Relaxed structures from a DFT study of the etch step (*Si)2(*SiF)SiF + ClF(g) → (*Si)(*SiF)SiF2 + *SiCl (ClF breaking the Si-Si back bond) on Si(100)-(2×1), with one F on each dimer atom

They can include metastable forms, forms that only their symmetry keeps from distorting, and reference structures, such as a clean host or a free molecule. Many lattices were held, and may come from another functional. Learned potentials proposed many of the starting structures, and made any amorphous part.

A slab (1 Cl, 9 F, 16 H and 56 Si atoms), relaxed in r2SCAN+rVV10 with the first 32 atoms held:
82
Lattice="10.8715 0 0 0 10.8715 0 0 0 25" pbc="T T F"
H 0.806 0.806 6.004
H 6.24 0.804 6
H 1.912 1.912 6.004
H 7.35 1.914 6
H 3.523 3.523 6.004
H 8.957 3.522 6
H 4.63 4.63 6.004
H 10.068 4.632 6
H 0.804 6.24 6
H 6.241 6.241 6.004
H 1.914 7.35 6
H 7.348 7.348 6.004
H 3.522 8.957 6
H 8.959 8.959 6.004
H 4.632 10.068 6
H 10.066 10.066 6.004
Si 0 0 6.927
Si 5.436 0 6.927
Si 2.718 2.718 6.927
Si 8.154 2.718 6.927
Si 0 5.436 6.927
Si 5.436 5.436 6.927
Si 2.718 8.154 6.927
Si 8.154 8.154 6.927
Si 4.077 1.359 8.286
Si 9.513 1.359 8.286
Si 1.359 4.077 8.286
Si 6.795 4.077 8.286
Si 4.077 6.795 8.286
Si 9.513 6.795 8.286
Si 1.359 9.513 8.286
Si 6.795 9.513 8.286
Si 2.718 0.026 9.612
Si 8.13 0.019 9.634
Si 5.446 2.705 9.646
Si 10.852 2.749 9.649
Si 2.701 5.44 9.641
Si 0.029 8.11 9.64
Si 5.434 8.154 9.626
Si 8.173 5.416 9.685
Si 1.355 1.381 10.946
Si 9.499 9.483 10.893
Si 4.112 9.577 10.943
Si 4.039 4.046 10.955
Si 6.738 6.763 10.992
Si 6.804 1.38 11.055
Si 9.57 4.098 11.122
Si 1.378 6.767 11.075
Si 8.179 8.108 12.247
Si 10.831 10.87 12.197
Si 2.731 2.685 12.334
Si 5.306 5.412 12.349
Si 2.737 8.271 12.275
Si 5.464 10.844 12.404
Si 8.141 2.754 12.453
Si 0.115 5.399 12.588
Si 1.279 9.548 13.603
Si 4.04 1.297 13.718
Si 9.53 1.284 13.667
Si 6.704 4.141 13.749
Si 9.479 6.818 13.745
Si 4.15 7.046 13.655
Si 6.917 9.478 13.674
Si 1.512 3.913 13.943
Si 2.189 0.383 14.895
Si 0.445 2.07 14.917
Si 7.643 5.95 14.94
Si 6.01 7.737 14.91
Si 10.393 8.655 14.88
Si 8.689 10.369 14.9
Si 5.17 2.904 15.02
Cl 2.684 6.809 15.144
Si 3.139 3.856 15.791
F 5.926 2.216 16.259
F 2.566 10.702 16.348
F 10.797 2.411 16.397
F 5.576 8.128 16.4
F 10.834 8.306 16.382
F 8.293 10.738 16.407
F 7.996 5.567 16.455
F 2.627 2.559 16.606
F 3.264 4.885 16.992

A slab (1 Cl, 9 F, 16 H and 56 Si atoms), relaxed in r2SCAN+rVV10 with the first 32 atoms held:
82
Lattice="10.8715 0 0 0 10.8715 0 0 0 25" pbc="T T F"
H 0.806 0.806 6.004
H 6.24 0.804 6
H 1.912 1.912 6.004
H 7.35 1.914 6
H 3.523 3.523 6.004
H 8.957 3.522 6
H 4.63 4.63 6.004
H 10.068 4.632 6
H 0.804 6.24 6
H 6.241 6.241 6.004
H 1.914 7.35 6
H 7.348 7.348 6.004
H 3.522 8.957 6
H 8.959 8.959 6.004
H 4.632 10.068 6
H 10.066 10.066 6.004
Si 0 0 6.927
Si 5.436 0 6.927
Si 2.718 2.718 6.927
Si 8.154 2.718 6.927
Si 0 5.436 6.927
Si 5.436 5.436 6.927
Si 2.718 8.154 6.927
Si 8.154 8.154 6.927
Si 4.077 1.359 8.286
Si 9.513 1.359 8.286
Si 1.359 4.077 8.286
Si 6.795 4.077 8.286
Si 4.077 6.795 8.286
Si 9.513 6.795 8.286
Si 1.359 9.513 8.286
Si 6.795 9.513 8.286
Si 8.135 0.019 9.641
Si 5.455 2.699 9.641
Si 10.853 2.737 9.641
Si 8.173 5.417 9.641
Si 2.698 5.457 9.642
Si 0.021 8.134 9.642
Si 5.415 8.173 9.642
Si 2.738 10.851 9.642
Si 1.359 1.357 10.928
Si 4.077 4.078 10.928
Si 6.793 6.795 10.928
Si 9.514 9.512 10.928
Si 6.794 1.358 11.065
Si 9.513 4.078 11.064
Si 1.363 6.799 11.069
Si 4.073 9.509 11.069
Si 2.718 2.718 12.251
Si 5.432 5.439 12.257
Si 8.154 8.153 12.251
Si 0.003 10.868 12.257
Si 8.154 2.719 12.453
Si 0.003 5.438 12.454
Si 2.718 8.154 12.473
Si 5.434 10.869 12.454
Si 9.567 1.304 13.718
Si 4.021 1.413 13.719
Si 1.416 4.023 13.718
Si 6.74 4.132 13.718
Si 4.134 6.738 13.74
Si 9.459 6.851 13.719
Si 6.849 9.456 13.719
Si 1.302 9.57 13.74
Si 2.211 0.515 14.927
Si 0.499 2.221 14.919
Si 4.937 3.215 14.919
Si 3.225 4.921 14.927
Si 7.657 5.934 14.919
Si 5.951 7.647 14.927
Si 10.357 8.66 14.927
Si 8.651 10.373 14.919
F 2.719 8.153 16.184
F 2.599 0.171 16.445
F 0.111 2.609 16.426
F 5.325 2.827 16.427
F 2.836 5.264 16.445
F 8.045 5.546 16.427
F 5.608 8.036 16.445
F 10.701 8.272 16.445
F 8.263 10.761 16.427
Cl 2.72 8.153 17.831

A slab (1 Cl, 9 F, 16 H and 56 Si atoms), relaxed in r2SCAN+rVV10 with the first 32 atoms held:
82
Lattice="10.8715 0 0 0 10.8715 0 0 0 25" pbc="T T F"
H 0.806 0.806 6.004
H 6.24 0.804 6
H 1.912 1.912 6.004
H 7.35 1.914 6
H 3.523 3.523 6.004
H 8.957 3.522 6
H 4.63 4.63 6.004
H 10.068 4.632 6
H 0.804 6.24 6
H 6.241 6.241 6.004
H 1.914 7.35 6
H 7.348 7.348 6.004
H 3.522 8.957 6
H 8.959 8.959 6.004
H 4.632 10.068 6
H 10.066 10.066 6.004
Si 0 0 6.927
Si 5.436 0 6.927
Si 2.718 2.718 6.927
Si 8.154 2.718 6.927
Si 0 5.436 6.927
Si 5.436 5.436 6.927
Si 2.718 8.154 6.927
Si 8.154 8.154 6.927
Si 4.077 1.359 8.286
Si 9.513 1.359 8.286
Si 1.359 4.077 8.286
Si 6.795 4.077 8.286
Si 4.077 6.795 8.286
Si 9.513 6.795 8.286
Si 1.359 9.513 8.286
Si 6.795 9.513 8.286
Si 2.718 0.025 9.611
Si 8.13 0.018 9.634
Si 5.447 2.705 9.646
Si 10.852 2.749 9.649
Si 2.701 5.44 9.641
Si 0.029 8.11 9.641
Si 5.434 8.153 9.626
Si 8.172 5.416 9.687
Si 1.353 1.38 10.945
Si 9.498 9.481 10.896
Si 4.112 9.574 10.941
Si 4.039 4.047 10.954
Si 6.736 6.761 10.995
Si 6.806 1.38 11.055
Si 9.572 4.098 11.121
Si 1.378 6.767 11.075
Si 10.829 -0.001 12.198
Si 2.73 2.684 12.33
Si 8.178 8.106 12.25
Si 2.737 8.272 12.276
Si 5.3 5.412 12.354
Si 5.465 10.84 12.401
Si 8.144 2.754 12.452
Si 0.117 5.399 12.59
Si 1.278 9.55 13.604
Si 4.04 1.293 13.71
Si 9.533 1.287 13.67
Si 6.706 4.141 13.746
Si 9.479 6.818 13.748
Si 4.142 7.046 13.665
Si 6.916 9.476 13.678
Si 1.521 3.916 13.943
Si 2.193 0.384 14.894
Si 0.452 2.074 14.92
Si 7.641 5.948 14.942
Si 6.006 7.735 14.916
Si 10.392 8.657 14.882
Si 8.689 10.371 14.902
Si 5.181 2.889 15.01
Cl 2.663 6.827 15.146
Si 3.161 3.855 15.784
F 5.942 2.188 16.239
F 2.575 10.705 16.346
F 10.806 2.415 16.4
F 5.578 8.124 16.408
F 10.832 8.31 16.384
F 8.296 10.738 16.41
F 7.992 5.562 16.456
F 2.63 2.578 16.617
F 3.321 4.9 16.966

A slab (1 Cl, 9 F, 16 H and 56 Si atoms), relaxed in r2SCAN+rVV10 with the first 32 atoms held:
82
Lattice="10.8715 0 0 0 10.8715 0 0 0 25" pbc="T T F"
H 0.806 0.806 6.004
H 6.24 0.804 6
H 1.912 1.912 6.004
H 7.35 1.914 6
H 3.523 3.523 6.004
H 8.958 3.522 6
H 4.63 4.63 6.004
H 10.068 4.632 6
H 0.804 6.24 6
H 6.241 6.241 6.004
H 7.348 7.348 6.004
H 1.914 7.35 6
H 3.522 8.958 6
H 8.959 8.959 6.004
H 4.632 10.068 6
H 10.066 10.066 6.004
Si 0 0 6.927
Si 5.436 0 6.927
Si 2.718 2.718 6.927
Si 8.154 2.718 6.927
Si 0 5.436 6.927
Si 5.436 5.436 6.927
Si 2.718 8.154 6.927
Si 8.154 8.154 6.927
Si 4.077 1.359 8.286
Si 9.513 1.359 8.286
Si 1.359 4.077 8.286
Si 6.795 4.077 8.286
Si 4.077 6.795 8.286
Si 9.513 6.795 8.286
Si 1.359 9.513 8.286
Si 6.795 9.513 8.286
Si 8.136 0.023 9.635
Si 0 2.72 9.626
Si 5.449 2.707 9.646
Si 8.128 5.436 9.612
Si 2.714 5.453 9.641
Si 0.044 8.124 9.641
Si 5.405 8.174 9.649
Si 2.737 10.853 9.686
Si 9.451 4.041 10.943
Si 6.774 6.8 10.946
Si 9.544 9.527 10.896
Si 1.39 1.417 10.993
Si 4.108 4.114 10.955
Si 6.775 1.349 11.055
Si 1.388 6.777 11.077
Si 4.057 9.455 11.121
Si 8.157 8.193 12.199
Si 5.469 5.424 12.333
Si 10.756 5.416 12.277
Si 0.045 10.848 12.251
Si 8.184 2.689 12.404
Si 2.743 2.848 12.35
Si 5.402 0.01 12.452
Si 2.757 8.039 12.591
Si 9.479 6.873 13.606
Si 9.547 1.238 13.681
Si 4.014 1.445 13.747
Si 1.11 4.004 13.659
Si 6.858 4.113 13.714
Si 1.335 9.546 13.747
Si 6.871 9.493 13.67
Si 4.242 6.639 13.947
Si 2.205 0.508 14.943
Si 0.42 2.144 14.917
Si 7.772 5.96 14.896
Si 6.086 7.706 14.921
Si 10.37 8.632 14.883
Si 8.656 10.336 14.906
Si 5.257 2.976 15.013
Cl 1.347 5.472 15.148
Si 4.304 5.004 15.792
F 5.954 2.214 16.244
F 8.325 5.578 16.348
F 0.035 2.578 16.408
F 5.748 8.221 16.404
F 10.72 8.19 16.385
F 8.285 10.727 16.414
F 2.592 0.155 16.457
F 5.597 5.521 16.61
F 3.274 4.865 16.99
